Relaxed structures from a DFT study of Al-Ti divacancy in Al2Ti (Cmmm)

They can include metastable forms and reference structures, such as a clean host or a free molecule. Learned potentials proposed many of the starting structures, and made any amorphous part.

A periodic cell (Al95Ti47), relaxed in r2SCAN:
142
Lattice="-7.8275 0 11.9742 -7.8275 0 -11.9742 7.8275 -12.0748 0" pbc="T T T"
Al 0.004 -12.07 -9.977
Al -1.959 -9.993 -9.98
Al -5.875 -2.075 -9.974
Al -1.958 -12.069 -7.987
Al 1.947 -12.069 -7.964
Ti -0.005 -10.181 -7.974
Ti -1.96 -7.928 -7.986
Al -3.914 -6.032 -7.988
Ti -5.871 -4.146 -7.985
Ti -7.833 -1.885 -7.967
Al -1.962 -9.992 -5.973
Al 1.957 -9.992 -5.991
Al -3.915 -8.118 -5.993
Al 0.002 -8.114 -6.001
Al -5.873 -6.03 -5.983
Al -1.956 -6.03 -5.994
Al -7.827 -3.952 -5.987
Al -3.915 -3.95 -5.987
Al -9.787 -2.076 -5.964
Al -5.874 -2.078 -5.984
Al -3.853 -12.069 -5.943
Al -0.067 -12.066 -5.943
Ti -3.922 -10.163 -3.979
Ti 3.889 -10.193 -3.978
Ti 0.02 -10.144 -4.003
Ti -5.866 -7.922 -3.988
Ti -1.956 -7.947 -3.997
Ti 1.952 -7.923 -3.996
Al -7.829 -6.028 -3.975
Al -3.911 -6.034 -3.988
Al -0.002 -6.037 -3.997
Ti -9.78 -4.111 -3.967
Ti -5.877 -4.136 -3.967
Ti -1.956 -4.145 -3.993
Ti -11.768 -1.914 -3.998
Ti -7.813 -1.914 -4.01
Ti -3.914 -1.885 -4.002
Al -5.902 -0.004 -3.985
Al -5.864 -9.995 -1.995
Al -1.95 -10.011 -2.014
Al 1.942 -10.012 -1.99
Al -7.827 -8.12 -1.994
Al -3.909 -8.121 -1.989
Al -0.001 -8.128 -1.995
Al 3.907 -8.125 -1.993
Al -9.793 -6.037 -1.988
Al -5.862 -6.036 -1.985
Al -1.955 -6.038 -1.998
Al 1.955 -6.039 -1.994
Al 0 -3.95 -1.997
Al -11.745 -3.943 -1.987
Al -7.827 -3.948 -1.974
Al -3.908 -3.941 -1.992
Al -9.767 -2.065 -2.004
Al -5.885 -2.068 -1.986
Al -1.953 -2.078 -2.003
Al -11.664 -0.006 -2.036
Al -7.879 -0.044 -2.022
Al -3.926 -0.01 -1.99
Al -5.86 -12.071 -0.021
Al 5.87 -12.071 -0.001
Ti -7.825 -10.181 -0.003
Ti -3.9 -10.191 -0.008
Ti -0.008 -10.209 -0.01
Ti 3.908 -10.188 -0.003
Ti -9.782 -7.925 0.001
Ti -5.875 -7.923 0.003
Ti -1.952 -7.943 -0.002
Ti 1.952 -7.942 0.002
Al -7.828 -6.005 0.002
Al -3.898 -6.044 0
Al -0.001 -6.043 0.001
Al 3.899 -6.045 0.001
Ti -9.805 -4.141 0
Ti -5.848 -4.141 0.002
Ti -1.952 -4.144 0
Ti 1.951 -4.147 0.001
Ti -11.753 -1.89 -0.01
Ti -3.897 -1.893 -0.003
Ti 0.003 -1.885 -0.003
Al -9.725 -0.093 -0.002
Al -5.939 -0.092 -0.019
Al -5.868 -9.995 1.993
Al -1.946 -10.01 1.99
Al 1.945 -10.011 1.99
Al -7.827 -8.12 1.995
Al -3.906 -8.125 1.993
Al -0.001 -8.131 2
Al 3.906 -8.125 1.994
Al -9.794 -6.035 1.989
Al -5.861 -6.034 1.988
Al -1.955 -6.039 1.996
Al 1.955 -6.04 1.996
Al 0 -3.95 1.997
Al -11.748 -3.941 1.991
Al -7.827 -3.942 1.98
Al -3.907 -3.942 1.992
Al -9.775 -2.068 1.984
Al -5.878 -2.066 1.986
Al -1.952 -2.076 2
Al -11.736 -0.011 1.988
Al -7.824 -0.043 1.978
Al -3.927 -0.01 1.989
Ti -3.904 -10.191 3.98
Ti 0.002 -10.173 4.005
Ti 3.906 -10.192 3.986
Ti -5.865 -7.925 3.983
Ti -1.955 -7.927 3.997
Ti 1.953 -7.926 3.995
Al -7.828 -6.028 3.975
Al -3.912 -6.032 3.986
Al -0.001 -6.035 3.996
Ti -9.782 -4.128 3.968
Ti -5.874 -4.13 3.967
Ti -1.956 -4.143 3.994
Ti -11.755 -1.888 4.006
Ti -7.824 -1.89 4.01
Ti -3.898 -1.887 4.008
Al -9.778 -0.005 3.984
Al -5.867 -0.004 4.003
Al -3.916 -12.066 5.989
Al 0.001 -12.067 5.99
Al -1.962 -9.989 5.993
Al 1.964 -9.993 5.99
Al -3.915 -8.123 5.987
Al 0 -8.119 5.995
Al -5.872 -6.031 5.977
Al -1.955 -6.031 5.996
Al -3.915 -3.953 5.983
Al -7.827 -3.95 5.982
Al -9.787 -2.08 5.987
Al -5.864 -2.078 5.986
Al -1.957 -12.068 7.985
Al 1.979 -12.068 7.985
Ti 0.009 -10.181 7.981
Ti -1.961 -7.927 7.988
Al -3.913 -6.03 7.987
Ti -5.869 -4.149 7.983
Ti -7.818 -1.884 7.975
Al 0.001 -12.07 9.975
Al -1.96 -9.992 9.978
Al -5.871 -2.074 9.973

A periodic cell (Al95Ti47), relaxed in r2SCAN:
142
Lattice="-7.8275 0 11.9742 -7.8275 0 -11.9742 7.8275 -12.0748 0" pbc="T T T"
Al 0.015 -12.022 -10.016
Al -1.95 -10.007 -9.987
Al -5.882 -2.067 -9.989
Al -1.952 -12.069 -7.99
Al 1.949 -12.068 -7.996
Ti -0.002 -10.185 -7.967
Ti -1.954 -7.943 -8.004
Al -3.916 -6.042 -7.986
Ti -5.876 -4.148 -7.978
Ti -7.828 -1.897 -7.974
Al -1.96 -9.991 -5.984
Al 1.956 -9.998 -5.991
Al -3.917 -8.111 -5.997
Al 0 -8.124 -5.994
Al -5.875 -6.038 -5.981
Al -1.955 -6.037 -5.997
Al -7.827 -3.956 -5.98
Al -3.915 -3.946 -5.989
Al -9.789 -2.089 -5.98
Al -5.87 -2.08 -5.984
Al -7.847 -0.007 -5.977
Al -3.914 -0.008 -5.991
Al -11.742 -0.007 -5.95
Ti -0.012 -10.188 -3.994
Ti 3.902 -10.187 -4.003
Ti -3.903 -10.132 -4.001
Ti -5.868 -7.94 -3.972
Ti -1.964 -7.923 -4.001
Ti 1.952 -7.935 -3.992
Al -7.828 -6.048 -3.974
Al -3.914 -6.033 -3.988
Al -0.001 -6.038 -3.999
Ti -9.796 -4.157 -3.994
Ti -5.87 -4.143 -3.986
Ti -1.953 -4.142 -3.995
Ti -11.752 -1.94 -3.983
Ti -7.843 -1.893 -3.986
Ti -3.902 -1.883 -3.978
Al -5.875 -0.006 -3.993
Al -9.826 -0.004 -3.935
Al 3.918 -12.065 -1.99
Al -5.845 -10.023 -1.979
Al -1.985 -10.013 -2.003
Al 1.949 -9.998 -2.002
Al -7.816 -8.147 -1.975
Al -3.907 -8.141 -1.993
Al -0.013 -8.132 -1.999
Al 3.905 -8.138 -1.992
Al -9.797 -6.047 -1.988
Al -5.861 -6.034 -1.988
Al -1.957 -6.028 -1.998
Al 1.956 -6.041 -1.998
Al -11.749 -3.942 -1.997
Al -7.842 -3.947 -1.996
Al -3.908 -3.945 -1.995
Al 0.014 -3.932 -2.002
Al -9.822 -2.067 -1.996
Al -5.872 -2.08 -1.996
Al -1.945 -2.062 -1.991
Al -7.821 -0.004 -1.999
Al -9.822 -0.005 -0.057
Al -5.884 -11.986 -0.04
Al 5.92 -11.989 0
Ti -0.013 -10.188 -0.009
Ti 3.891 -10.183 0
Ti -3.895 -10.136 -0.007
Ti -9.808 -7.938 -0.001
Ti -5.84 -7.927 0.007
Ti -1.96 -7.921 0.006
Ti 1.947 -7.933 -0.002
Al -7.829 -6.072 -0.001
Al -3.899 -6.019 -0.001
Al 0 -6.029 -0.001
Al 3.896 -6.039 -0.001
Ti -9.792 -4.157 0.006
Ti -5.877 -4.146 -0.003
Ti -1.95 -4.126 -0.003
Ti 1.959 -4.135 0.005
Ti -11.745 -1.939 -0.002
Ti -7.84 -1.894 -0.01
Ti -3.913 -1.887 -0.001
Ti 0.013 -1.864 -0.011
Al -5.876 -0.003 0
Al -3.923 -12.066 1.949
Al 3.919 -12.065 1.992
Al -5.883 -10.001 1.974
Al -1.953 -9.993 1.993
Al 1.948 -9.999 2.001
Al -7.83 -8.132 1.979
Al -3.908 -8.121 1.999
Al 0 -8.123 1.997
Al 3.905 -8.137 1.994
Al -9.795 -6.045 1.99
Al -5.864 -6.033 1.989
Al -1.954 -6.028 1.998
Al 1.952 -6.039 1.998
Al -11.749 -3.962 2.003
Al -7.829 -3.955 1.994
Al -3.907 -3.945 1.995
Al -0.001 -3.942 2
Al -9.788 -2.086 1.987
Al -5.872 -2.08 1.994
Al -1.945 -2.062 1.989
Al -7.847 -0.004 1.986
Ti -3.903 -10.192 3.987
Ti -0.001 -10.191 3.999
Ti 3.9 -10.192 4.017
Ti -5.876 -7.945 3.966
Ti -1.953 -7.929 3.99
Ti 1.952 -7.928 3.993
Al -7.829 -6.046 3.975
Al -3.913 -6.043 3.986
Al -0.001 -6.039 3.997
Ti -9.787 -4.147 3.986
Ti -5.87 -4.149 3.987
Ti -1.952 -4.149 3.997
Ti -11.755 -1.877 3.963
Ti -7.829 -1.891 3.992
Ti -3.901 -1.879 3.991
Al -9.784 -0.006 3.988
Al -5.872 -0.006 3.992
Al -1.957 -9.998 5.99
Al 1.959 -9.992 5.995
Al -3.914 -8.13 5.984
Al -0.001 -8.125 5.991
Al -5.874 -6.051 5.976
Al -1.954 -6.051 5.992
Al -7.829 -3.955 5.977
Al -3.913 -3.967 5.975
Al -9.787 -2.081 5.985
Al -5.867 -2.088 5.988
Al -7.808 -0.008 5.999
Al -1.947 -12.069 7.992
Ti 0.014 -10.185 7.975
Ti -1.952 -7.951 8.008
Al -3.915 -6.054 7.986
Ti -5.864 -4.155 7.967
Ti -7.813 -1.897 7.986
Al 1.996 -12.072 8.052
Al -0.001 -12.019 10.007
Al -1.949 -10.008 9.99
Al -5.843 -2.046 9.978

A periodic cell (Al95Ti47), relaxed in r2SCAN:
142
Lattice="-7.8275 0 11.9742 -7.8275 0 -11.9742 7.8275 -12.0748 0" pbc="T T T"
Al -1.957 -9.996 -9.97
Al -5.878 -2.083 -9.968
Al -7.83 -0.007 -9.97
Ti 0.001 -10.185 -7.978
Ti -1.957 -7.932 -7.988
Al -3.915 -6.044 -7.982
Ti -5.863 -4.149 -7.99
Al -9.785 -0.006 -7.961
Al -5.87 -0.004 -7.982
Ti -7.837 -1.907 -7.95
Al 0.012 -12.071 -5.98
Al -1.957 -10.003 -5.98
Al 1.963 -9.987 -5.984
Al -3.914 -8.122 -5.984
Al 0 -8.122 -5.984
Al -5.881 -6.027 -5.979
Al -1.957 -6.04 -5.989
Al -7.844 -3.966 -5.973
Al -3.908 -3.956 -5.993
Al -5.857 -2.088 -5.995
Al -9.785 -2.091 -5.941
Al 1.973 -12.059 -3.987
Ti -3.907 -10.187 -3.989
Ti -0.007 -10.187 -3.989
Ti 3.919 -10.17 -3.99
Ti -5.873 -7.926 -3.989
Ti -1.957 -7.928 -3.99
Ti 1.958 -7.925 -3.989
Al -3.917 -6.035 -3.988
Al 0.003 -6.035 -3.989
Al -7.882 -5.943 -3.985
Ti -5.858 -4.136 -3.992
Ti -1.957 -4.146 -3.992
Ti -7.765 -1.894 -4.019
Ti -3.92 -1.888 -3.986
Al -9.785 -0.065 -3.979
Al 3.916 -12.071 -1.994
Al -5.87 -10 -1.997
Al -1.957 -9.995 -2.001
Al 1.955 -10 -1.997
Al -7.837 -8.107 -2.001
Al -3.916 -8.118 -1.998
Al 0.002 -8.118 -1.998
Al 3.922 -8.107 -2.001
Al -9.785 -5.982 -2.019
Al -5.895 -6.016 -2.001
Al -1.957 -6.035 -1.994
Al 1.981 -6.015 -2.001
Al -3.913 -3.953 -1.991
Al -0.001 -3.953 -1.991
Al -11.694 -3.933 -1.993
Al -7.877 -3.933 -1.994
Al -5.885 -2.087 -2
Al -1.957 -2.084 -1.995
Al -11.718 -0.039 -2.009
Al -7.851 -0.04 -2.009
Ti -7.829 -10.186 0.003
Ti -3.91 -10.192 -0.012
Ti -0.004 -10.192 -0.013
Ti 3.915 -10.186 0.004
Ti -9.785 -7.939 0.006
Ti -5.882 -7.927 -0.015
Ti -1.957 -7.933 -0.002
Ti 1.967 -7.927 -0.015
Al -11.736 -6.029 -0.011
Al -7.834 -6.029 -0.011
Al -3.916 -6.042 -0.003
Al 0.002 -6.041 -0.003
Ti -9.785 -4.135 0.014
Ti -5.859 -4.142 0.016
Ti -1.957 -4.146 0.009
Ti 1.944 -4.142 0.017
Ti -11.76 -1.924 -0.012
Ti -7.809 -1.924 -0.013
Ti -3.921 -1.891 -0.005
Ti 0.006 -1.891 -0.005
Al -13.696 -0.006 -0.006
Al -9.785 -0.049 -0.029
Al -5.874 -0.006 -0.007
Al -1.957 -0.004 0.005
Al -5.869 -9.993 1.992
Al -1.957 -10.009 1.981
Al 1.954 -9.993 1.992
Al -7.822 -8.123 1.997
Al -3.917 -8.128 1.988
Al 0.002 -8.128 1.988
Al 3.908 -8.123 1.997
Al -9.785 -6.043 1.992
Al -5.871 -6.047 1.996
Al -1.957 -6.047 1.993
Al 1.957 -6.047 1.996
Al -11.747 -3.955 1.996
Al -7.823 -3.955 1.995
Al -3.915 -3.955 2
Al 0 -3.955 2.001
Al -9.785 -2.081 1.967
Al -5.864 -2.084 2.005
Al -1.957 -2.085 2.001
Al -11.741 -0.005 1.985
Al -7.828 -0.005 1.985
Al -3.912 -0.007 2.004
Ti -3.909 -10.185 3.986
Ti -0.005 -10.185 3.986
Ti 3.911 -10.185 3.996
Ti -5.858 -7.924 4.005
Ti -1.957 -7.944 3.981
Ti 1.944 -7.924 4.005
Al -7.827 -6.044 3.992
Al -3.907 -6.036 4
Al -0.008 -6.035 4
Ti -9.785 -4.148 3.98
Ti -5.88 -4.149 3.983
Ti -1.957 -4.148 3.972
Ti -11.738 -1.891 3.982
Ti -7.831 -1.891 3.982
Ti -3.906 -1.907 4.024
Al -9.785 0 3.981
Al -5.873 -0.004 3.992
Al -3.908 -12.072 5.985
Al -0.006 -12.072 5.985
Al 3.901 -12.072 5.994
Al -1.957 -9.984 5.983
Al 1.95 -9.987 5.991
Al -3.904 -8.105 5.995
Al -0.011 -8.105 5.995
Al -5.861 -6.027 5.995
Al -1.958 -5.995 6.007
Al -7.834 -3.956 5.981
Al -3.899 -3.966 6
Al -9.785 -2.084 5.986
Al -5.885 -2.087 5.979
Al -1.957 -12.071 7.986
Al 1.94 -12.06 7.987
Ti -0.006 -10.171 7.984
Ti -1.958 -7.9 7.986
Al -3.86 -5.941 7.989
Ti -5.884 -4.136 7.982
Ti -7.822 -1.888 7.988
Ti -3.977 -1.895 7.956
Al -0.004 -12.071 9.98
Al -1.958 -9.984 9.984
Al -5.857 -2.086 9.975

A periodic cell (Al95Ti47), relaxed in r2SCAN:
142
Lattice="-7.8275 0 11.9742 -7.8275 0 -11.9742 7.8275 -12.0748 0" pbc="T T T"
Al -0.004 -12.068 -9.974
Al -1.959 -9.989 -9.98
Al -5.889 -2.078 -9.96
Al -1.957 -12.068 -7.979
Al 1.957 -12.064 -7.982
Ti -0.005 -10.175 -7.98
Ti -1.959 -7.924 -7.99
Al -3.913 -6.034 -7.989
Ti -5.872 -4.151 -7.986
Ti -7.828 -1.886 -7.967
Al -3.907 -12.07 -5.978
Al -0.003 -12.064 -5.983
Al -1.959 -9.995 -5.986
Al 1.96 -9.987 -5.989
Al -3.91 -8.124 -5.987
Al -0.001 -8.116 -5.994
Al -5.871 -6.035 -5.981
Al -1.953 -6.03 -5.995
Al -7.821 -3.954 -5.987
Al -3.911 -3.953 -5.991
Al -9.782 -2.08 -5.961
Al -5.857 -2.082 -5.999
Ti -3.889 -10.194 -3.973
Ti -0.005 -10.174 -3.997
Ti 3.905 -10.187 -3.978
Ti -5.865 -7.93 -3.985
Ti -1.954 -7.924 -3.996
Ti 1.953 -7.928 -3.993
Al -7.825 -6.026 -3.976
Al -3.913 -6.032 -3.987
Al 0.002 -6.032 -3.995
Ti -9.778 -4.127 -3.986
Ti -5.87 -4.131 -3.977
Ti -1.957 -4.143 -3.993
Ti -11.756 -1.905 -3.99
Ti -7.788 -1.908 -4.024
Ti -3.909 -1.888 -3.999
Al -9.768 -0.051 -3.953
Al -5.873 -0.001 -3.988
Al -5.859 -10.001 -1.994
Al -1.949 -10.009 -1.992
Al 1.939 -10.017 -1.992
Al -7.826 -8.117 -1.996
Al -3.907 -8.119 -1.995
Al 0 -8.129 -1.999
Al 3.907 -8.123 -1.994
Al -9.793 -6.018 -1.99
Al -5.877 -6.026 -1.991
Al -1.955 -6.036 -1.997
Al 1.966 -6.031 -1.997
Al 0 -3.953 -1.997
Al -11.712 -3.912 -1.987
Al -7.86 -3.913 -1.998
Al -3.911 -3.943 -1.99
Al -5.895 -2.067 -1.98
Al -1.954 -2.079 -2.001
Al -7.837 -0.072 -1.976
Al -11.701 -0.039 -1.977
Al -3.923 -0.008 -1.989
Al -5.875 -12.064 -0.001
Al 5.87 -12.072 -0.001
Ti -7.83 -10.177 -0.002
Ti -3.906 -10.185 0.002
Ti -0.01 -10.224 -0.011
Ti 3.913 -10.185 0
Ti -9.782 -7.917 -0.006
Ti -5.873 -7.923 -0.003
Ti -1.953 -7.942 -0.002
Ti 1.952 -7.942 -0.005
Al -7.834 -5.993 -0.009
Al -3.902 -6.042 -0.004
Al 0 -6.043 -0.002
Al 3.901 -6.037 -0.008
Ti -9.813 -4.126 -0.003
Ti -5.856 -4.139 -0.003
Ti -1.951 -4.146 -0.001
Ti 1.948 -4.143 0.003
Ti -11.809 -1.907 0.028
Ti -3.899 -1.892 -0.004
Ti 0.004 -1.885 -0.003
Al -9.738 -0.132 -0.01
Al -5.922 -0.083 0.002
Al -5.87 -9.986 1.993
Al -1.947 -10.021 1.985
Al 1.945 -10.008 1.989
Al -7.828 -8.113 1.99
Al -3.906 -8.124 1.992
Al -0.001 -8.135 1.996
Al 3.906 -8.123 1.991
Al -9.794 -6.031 1.984
Al -5.865 -6.032 1.984
Al -1.957 -6.04 1.996
Al 1.956 -6.044 1.994
Al -11.749 -3.951 1.991
Al -0.005 -3.955 2
Al -7.827 -3.94 1.974
Al -3.908 -3.943 1.99
Al -9.771 -2.066 1.955
Al -5.882 -2.068 1.981
Al -1.953 -2.079 2.002
Al -11.739 0 1.99
Al -7.827 -0.039 1.976
Al -3.921 -0.009 1.99
Ti -3.9 -10.185 3.98
Ti 0.001 -10.172 4.006
Ti 3.905 -10.189 3.98
Ti -5.868 -7.923 3.985
Ti -1.954 -7.927 3.998
Ti 1.956 -7.929 3.997
Al -7.827 -6.026 3.974
Al -3.914 -6.032 3.988
Al 0 -6.039 3.996
Ti -9.778 -4.128 3.963
Ti -5.874 -4.128 3.966
Ti -1.956 -4.144 3.998
Ti -11.749 -1.889 3.987
Ti -7.827 -1.888 4.004
Ti -3.902 -1.889 4.007
Al -9.777 -0.002 3.978
Al -5.875 -0.004 3.985
Al -3.911 -12.067 5.984
Al 0.002 -12.068 5.989
Al -1.96 -9.988 5.992
Al 1.966 -9.992 5.996
Al -3.915 -8.118 5.99
Al 0.002 -8.118 5.998
Al -5.872 -6.03 5.981
Al -1.955 -6.033 5.995
Al -7.827 -3.949 5.983
Al -3.916 -3.95 5.987
Al -9.787 -2.081 5.983
Al -5.87 -2.081 5.982
Al -1.956 -12.07 7.984
Al 1.966 -12.073 7.989
Ti 0.003 -10.18 7.982
Ti -1.961 -7.923 7.991
Al -3.913 -6.028 7.991
Ti -5.866 -4.138 7.984
Ti -7.823 -1.887 7.978
Al -0.002 -12.069 9.977
Al -1.958 -9.99 9.979
Al -5.866 -2.073 9.977

A periodic cell (Al95Ti47), relaxed in r2SCAN:
142
Lattice="-7.8275 0 11.9742 -7.8275 0 -11.9742 7.8275 -12.0748 0" pbc="T T T"
Al -1.952 -9.997 -9.984
Al -5.872 -2.081 -9.978
Al -7.827 -0.007 -9.98
Al -1.963 -12.072 -7.97
Ti 0.007 -10.189 -7.992
Ti -1.96 -7.932 -7.975
Al -3.913 -6.033 -7.98
Ti -5.87 -4.146 -7.982
Ti -7.839 -1.885 -7.972
Al -5.878 -0.005 -7.964
Al -1.954 -9.995 -6.011
Al 1.954 -9.997 -5.988
Al -3.913 -8.118 -6.03
Al -0.001 -8.127 -5.988
Al -5.873 -6.043 -5.982
Al -1.953 -6.043 -5.982
Al -7.828 -3.953 -5.989
Al -3.913 -3.955 -5.986
Al -9.787 -2.055 -5.967
Al -5.875 -2.079 -5.984
Al -3.913 -0.001 -5.984
Al -0.068 -12.068 -5.947
Al -3.913 -12.036 -5.946
Ti 0.014 -10.164 -3.993
Ti 3.914 -10.191 -3.993
Al -3.913 -10.15 -3.992
Ti -5.83 -7.992 -3.992
Ti -1.997 -7.991 -3.993
Ti 1.958 -7.925 -3.993
Al -3.913 -6.063 -3.992
Al -7.83 -6.041 -3.992
Al 0.004 -6.041 -3.993
Ti -5.871 -4.156 -3.993
Ti -1.956 -4.156 -3.992
Ti -9.787 -4.118 -3.993
Ti -11.741 -1.906 -3.993
Ti -7.824 -1.902 -3.992
Ti -3.913 -1.887 -3.992
Al -5.892 0.001 -3.993
Al -0.068 -12.068 -2.038
Al -3.913 -12.036 -2.039
Al -5.872 -9.995 -1.974
Al -1.954 -9.995 -1.974
Al 1.954 -9.997 -1.997
Al -7.826 -8.127 -1.997
Al -3.913 -8.118 -1.955
Al -0.001 -8.127 -1.997
Al 3.914 -8.123 -1.996
Al -9.783 -6.035 -1.998
Al -5.873 -6.043 -2.003
Al -1.953 -6.043 -2.003
Al 1.957 -6.035 -1.998
Al -7.828 -3.953 -1.996
Al -3.913 -3.955 -1.999
Al 0.002 -3.953 -1.996
Al -11.741 -3.944 -1.993
Al -9.787 -2.055 -2.018
Al -5.875 -2.079 -2.001
Al -1.951 -2.079 -2.001
Al -3.913 -0.001 -2.001
Al -5.863 -12.072 -0.015
Al -1.963 -12.072 -0.015
Ti -7.834 -10.189 0.007
Ti -3.913 -10.195 0.043
Ti 0.007 -10.189 0.007
Ti 3.914 -10.189 0.001
Ti -9.786 -7.925 -0.001
Ti -5.867 -7.932 -0.01
Ti -1.96 -7.932 -0.009
Ti 1.959 -7.925 -0.001
Al -11.741 -6.033 0.001
Al -7.827 -6.037 -0.005
Al -3.913 -6.033 -0.005
Al 0.001 -6.037 -0.005
Ti -9.782 -4.141 -0.003
Ti -5.87 -4.146 -0.003
Ti -1.957 -4.146 -0.003
Ti 1.956 -4.141 -0.003
Ti -11.741 -1.889 -0.014
Ti -7.839 -1.885 -0.013
Ti -3.913 -1.893 -0.008
Ti 0.013 -1.885 -0.013
Al -5.878 -0.005 -0.021
Al -1.948 -0.005 -0.021
Al -5.874 -9.997 1.999
Al -1.952 -9.997 1.999
Al 1.953 -9.997 1.99
Al -7.827 -8.12 1.995
Al -3.913 -8.122 2
Al 0.001 -8.12 1.995
Al 3.914 -8.122 1.989
Al -9.784 -6.037 1.996
Al -5.87 -6.037 1.993
Al -1.957 -6.037 1.993
Al 1.958 -6.037 1.996
Al -11.741 -3.949 1.995
Al -7.827 -3.948 1.995
Al -3.913 -3.949 1.994
Al 0.001 -3.948 1.995
Al -9.782 -2.081 1.996
Al -5.872 -2.081 1.993
Al -1.954 -2.081 1.993
Al -11.741 -0.012 2.004
Al -7.827 -0.007 1.995
Al -3.913 -0.012 1.986
Ti 3.914 -10.195 3.946
Al 1.964 -12.072 4.004
Ti -3.913 -10.189 3.988
Ti -0.006 -10.189 3.983
Ti -5.868 -7.925 3.99
Ti -1.958 -7.925 3.99
Ti 1.961 -7.932 3.999
Al -7.827 -6.037 3.994
Al -3.913 -6.033 3.988
Al 0 -6.037 3.994
Ti -9.784 -4.146 3.992
Ti -5.872 -4.141 3.992
Ti -1.955 -4.141 3.993
Ti -11.741 -1.893 3.997
Ti -7.815 -1.885 4.002
Ti -3.913 -1.889 4.003
Al -9.776 -0.005 4.01
Al 0.069 -12.068 6.028
Al -1.953 -9.997 5.987
Al 1.955 -9.995 5.963
Al -3.913 -8.123 5.985
Al 0.002 -8.127 5.986
Al -5.871 -6.035 5.987
Al -1.956 -6.035 5.987
Al -7.826 -3.953 5.985
Al -3.913 -3.944 5.982
Al -9.779 -2.079 5.99
Al -5.867 -2.055 6.007
Ti -0.013 -10.164 7.982
Ti -1.958 -7.925 7.982
Al -3.913 -6.028 7.982
Ti -5.867 -4.118 7.982
Ti -7.83 -1.903 7.982
Al -9.762 0.001 7.982
Al 0.069 -12.068 9.936
Al -1.953 -9.997 9.977
Al -5.867 -2.055 9.956

A periodic cell (Al95Ti47), relaxed in r2SCAN:
142
Lattice="-7.8275 0 11.9742 -7.8275 0 -11.9742 7.8275 -12.0748 0" pbc="T T T"
Al 0 -12.073 -9.988
Al -1.959 -9.99 -9.994
Al -5.872 -2.087 -9.975
Ti 0.012 -10.167 -8.024
Ti -1.959 -7.958 -7.962
Al -3.911 -6.046 -7.962
Ti -5.876 -4.137 -7.961
Ti -7.833 -1.896 -8.019
Al -9.785 0 -7.978
Al -5.885 -0.013 -7.967
Al -3.876 -12.049 -5.969
Al -1.957 -10.052 -5.961
Al 1.952 -10.013 -5.999
Al -3.908 -8.14 -5.972
Al 0.007 -8.137 -5.994
Al -5.871 -6.037 -5.972
Al -1.946 -6.048 -5.979
Al -7.833 -3.934 -5.972
Al -3.908 -3.95 -5.983
Al -5.885 -2.072 -5.986
Al -9.785 -2.022 -5.961
Al -7.866 -0.025 -5.969
Al -3.927 -0.016 -5.983
Ti -1.957 -12.073 -3.992
Ti 0.05 -10.167 -3.992
Ti 3.898 -10.198 -3.992
Ti -1.93 -7.965 -3.992
Ti -5.9 -7.925 -3.993
Ti 1.957 -7.938 -3.992
Al -3.896 -6.088 -3.992
Al -7.845 -5.985 -3.992
Al 0.012 -6.041 -3.992
Ti -1.955 -4.156 -3.992
Ti -9.812 -4.109 -3.992
Ti -5.841 -4.148 -3.993
Ti -11.792 -1.907 -3.991
Ti -3.903 -1.896 -3.992
Al -5.961 -0.111 -3.992
Al -3.876 -12.049 -2.014
Al -1.956 -10.052 -2.024
Al -5.856 -10.002 -1.998
Al 1.952 -10.013 -1.985
Al -7.833 -8.124 -2.001
Al -3.909 -8.14 -2.012
Al 0.007 -8.137 -1.99
Al 3.909 -8.121 -1.998
Al -9.796 -6.026 -2.006
Al -5.871 -6.037 -2.012
Al -1.946 -6.048 -2.006
Al 1.957 -6.037 -1.995
Al 0.004 -3.953 -1.998
Al -11.748 -3.937 -1.99
Al -7.833 -3.933 -2.013
Al -3.908 -3.95 -2.001
Al -5.885 -2.072 -1.999
Al -1.949 -2.081 -1.996
Al -9.785 -2.022 -2.024
Al -7.865 -0.025 -2.015
Al -3.927 -0.016 -2.002
Al -5.857 -12.061 -0.017
Ti -7.835 -10.177 0.011
Ti -3.909 -10.178 0.035
Ti 0.013 -10.167 0.039
Ti 3.897 -10.191 -0.005
Ti -1.959 -7.958 -0.022
Ti -9.789 -7.921 -0.009
Ti -5.866 -7.937 -0.024
Ti 1.96 -7.921 0.007
Al -11.739 -6.027 -0.001
Al -7.83 -6.028 -0.023
Al -3.911 -6.046 -0.023
Al -0.003 -6.047 -0.001
Ti -1.952 -4.153 -0.009
Ti 1.954 -4.153 0.007
Ti -9.782 -4.116 -0.022
Ti -5.876 -4.137 -0.024
Ti -11.754 -1.907 0.04
Ti -7.832 -1.896 0.035
Ti -3.907 -1.898 0.011
Ti 0.017 -1.883 -0.005
Al -9.784 0.001 -0.005
Al -5.884 -0.013 -0.017
Al -1.957 0 -0.011
Al 0.001 -12.073 2.004
Al -5.87 -9.987 1.991
Al -1.959 -9.99 2.01
Al 1.958 -9.987 1.999
Al -7.829 -8.114 1.983
Al -3.912 -8.118 1.996
Al -0.001 -8.114 2.007
Al 3.916 -8.117 1.994
Al -9.784 -6.037 1.995
Al -5.871 -6.037 1.98
Al -1.957 -6.037 1.995
Al 1.957 -6.037 2.01
Al -11.74 -3.96 2.007
Al -7.83 -3.956 1.996
Al -3.913 -3.96 1.983
Al -0.003 -3.956 1.994
Al -9.782 -2.084 2.01
Al -5.871 -2.087 1.991
Al -1.955 -2.084 1.98
Al -11.742 -0.001 2.005
Al -3.915 -0.001 1.985
Ti -3.926 -1.907 3.95
Al 1.971 -12.061 4.007
Ti -3.931 -10.191 3.995
Ti -0.007 -10.177 3.979
Ti 3.919 -10.178 3.955
Ti -5.867 -7.921 3.983
Ti -1.962 -7.921 3.999
Ti 1.962 -7.937 4.013
Al -7.83 -6.047 3.991
Al -3.912 -6.027 3.991
Al -0.003 -6.029 4.012
Ti -9.779 -4.153 3.999
Ti -5.874 -4.153 3.983
Ti -1.955 -4.116 4.011
Ti -11.734 -1.897 3.979
Ti -7.81 -1.883 3.995
Al -9.784 0 4.001
Al 0.013 -12.058 5.992
Al -1.964 -9.993 5.986
Al 1.972 -10.002 5.988
Al -3.918 -8.122 5.988
Al -0.006 -8.124 5.991
Al -5.871 -6.037 5.985
Al -1.968 -6.026 5.995
Al -7.823 -3.953 5.988
Al -3.921 -3.937 5.98
Al -9.777 -2.08 5.986
Al -5.866 -2.061 5.975
Al 2.048 -11.964 7.983
Ti -0.01 -10.178 7.982
Ti -1.959 -7.918 7.982
Al -3.925 -6.033 7.982
Ti -5.87 -4.136 7.982
Ti -7.812 -1.876 7.982
Al -9.784 0 7.982
Al 0.013 -12.058 9.973
Al -1.965 -9.994 9.978
Al -5.866 -2.062 9.989
